Relaxed crystal structures

Li4MgSb2 (R-3m), relaxed in HSE06:
{"group": "R-3m", "cell": {"a": 4.614, "c": 22.708}, "sites": [["Li", "6c", 0, 0, 0.1319], ["Li", "6c", 0, 0, 0.386], ["Mg", "3a", 0, 0, 0], ["Sb", "6c", 0, 0, 0.2567]]}

LiMgNiSb (F-43m), relaxed in HSE06:
{"group": "F-43m", "cell": {"a": 6.26}, "sites": [["Sb", "4a", 0, 0, 0], ["Mg", "4b", 0.5, 0.5, 0.5], ["Ni", "4c", 0.25, 0.25, 0.25], ["Li", "4d", 0.75, 0.75, 0.75]]}

Li4MgO3 (Imm2), relaxed in HSE06:
{"group": "Imm2", "cell": {"a": 3.283, "b": 9.96, "c": 4.598}, "sites": [["O", "2a", 0, 0, 0], ["O", "4d", 0, 0.328, 0.0669], ["Mg", "2b", 0, 0.5, 0.2778], ["Li", "4d", 0, 0.1922, 0.793], ["Li", "4d", 0, 0.1369, 0.2958]]}

Li4MgO3 (Ibca), relaxed in HSE06:
{"group": "Ibca", "cell": {"a": 13.679, "b": 9.231, "c": 4.604}, "sites": [["Mg", "8c", 0.3292, 0, 0.25], ["Li", "8c", 0.0216, 0, 0.25], ["Li", "8e", 0, 0.25, 0.1908], ["Li", "16f", 0.1647, 0.2197, 0.2275], ["O", "8d", 0.25, 0.3682, 0], ["O", "16f", 0.0802, 0.1303, 0.9527]]}

Li2MgO2 (Pmma), relaxed in HSE06:
{"group": "Pmma", "cell": {"a": 6.68, "b": 3.269, "c": 4.608}, "sites": [["O", "2a", 0, 0, 0], ["O", "2f", 0.25, 0.5, 0.4465], ["Mg", "2e", 0.25, 0, 0.224], ["Li", "4j", 0.9425, 0.5, 0.2516]]}

Li10Mg4O9 (P42/nmc), relaxed in HSE06:
{"group": "P4_2/nmc", "origin": 1, "cell": {"a": 9.715, "c": 4.605}, "sites": [["O", "2a", 0, 0, 0], ["O", "8f", 0.329, 0.329, 0], ["O", "8g", 0, 0.3405, 0.0662], ["Mg", "8g", 0, 0.1629, 0.2639], ["Li", "16h", 0.1865, 0.3558, 0.2833], ["Li", "4d", 0, 0.5, 0.3277]]}

Li4MgO3 (P2/c), relaxed in HSE06:
{"group": "P2/c", "cell": {"a": 7.366, "b": 4.601, "c": 9.186, "beta": 108.51}, "sites": [["Mg", "4g", 0.1737, 0.2375, 0.9202], ["O", "2a", 0, 0, 0], ["O", "2e", 0, 0.5454, 0.25], ["O", "4g", 0.343, 0.4609, 0.09], ["O", "4g", 0.3417, 0.0338, 0.8283], ["Li", "4g", 0.1827, 0.7455, 0.1358], ["Li", "4g", 0.1497, 0.2448, 0.1973], ["Li", "4g", 0.5453, 0.2531, 0.0141], ["Li", "2f", 0.5, 0.2039, 0.25], ["Li", "2f", 0.5, 0.7013, 0.25]]}

Li2MgO2 (P42/nmc), relaxed in HSE06:
{"group": "P4_2/nmc", "origin": 1, "cell": {"a": 3.216, "c": 9.329}, "sites": [["Mg", "2a", 0, 0, 0], ["O", "4d", 0, 0.5, 0.1294], ["Li", "4c", 0, 0, 0.279]]}

Li10Mg2O7 (C2/m), relaxed in HSE06:
{"group": "C2/m", "cell": {"a": 23.489, "b": 3.271, "c": 4.586, "beta": 100.29}, "sites": [["O", "2a", 0, 0, 0], ["Mg", "4i", 0.0714, 0, 0.2941], ["O", "4i", 0.5738, 0, 0.519], ["O", "4i", 0.1469, 0, 0.1584], ["O", "4i", 0.7149, 0, 0.7154], ["Li", "4i", 0.48, 0, 0.2285], ["Li", "4i", 0.652, 0, 0.3896], ["Li", "4i", 0.6367, 0, 0.8715], ["Li", "4i", 0.2168, 0, 0.4769], ["Li", "4i", 0.2137, 0, 0.9708]]}

MgNiSb (F-43m), relaxed in HSEsol:
{"group": "F-43m", "cell": {"a": 5.971}, "sites": [["Sb", "4a", 0, 0, 0], ["Mg", "4b", 0.5, 0.5, 0.5], ["Ni", "4c", 0.25, 0.25, 0.25]]}

LiNiSb (F-43m), relaxed in HSEsol:
{"group": "F-43m", "cell": {"a": 5.786}, "sites": [["Sb", "4a", 0, 0, 0], ["Li", "4b", 0.5, 0.5, 0.5], ["Ni", "4c", 0.25, 0.25, 0.25]]}

LiNi2Sb (Fm-3m), relaxed in HSEsol:
{"group": "Fm-3m", "cell": {"a": 5.857}, "sites": [["Sb", "4a", 0, 0, 0], ["Li", "4b", 0.5, 0.5, 0.5], ["Ni", "8c", 0.25, 0.25, 0.25]]}

Li4MgO3 (C2/c), relaxed in HSEsol:
{"group": "I2/a", "cell": {"a": 9.073, "b": 13.829, "c": 4.544, "beta": 89.68}, "sites": [["Mg", "8f", 0.1343, 0.0848, 0.242], ["O", "4a", 0, 0, 0], ["O", "4e", 0.25, 0.5007, 0], ["O", "4e", 0.25, 0.1748, 0], ["O", "4e", 0.25, 0.8369, 0], ["O", "8f", 0.9964, 0.1709, 0.453], ["Li", "8f", 0.859, 0.0737, 0.239], ["Li", "8f", 0.906, 0.0939, 0.7449], ["Li", "8f", 0.1232, 0.2697, 0.2234], ["Li", "8f", 0.8733, 0.244, 0.2091]]}

Li4MgO3 (Pbcn), relaxed in HSE06:
{"group": "Pbcn", "cell": {"a": 13.953, "b": 4.602, "c": 9.198}, "sites": [["Mg", "8d", 0.0867, 0.237, 0.8754], ["O", "4a", 0, 0, 0], ["O", "4c", 0, 0.5448, 0.25], ["O", "8d", 0.1717, 0.4598, 0.0014], ["O", "8d", 0.1704, 0.0322, 0.7405], ["Li", "8d", 0.0927, 0.7455, 0.089], ["Li", "8d", 0.0731, 0.2441, 0.1582], ["Li", "8d", 0.2728, 0.2412, 0.8684], ["Li", "8d", 0.2458, 0.2024, 0.1201]]}
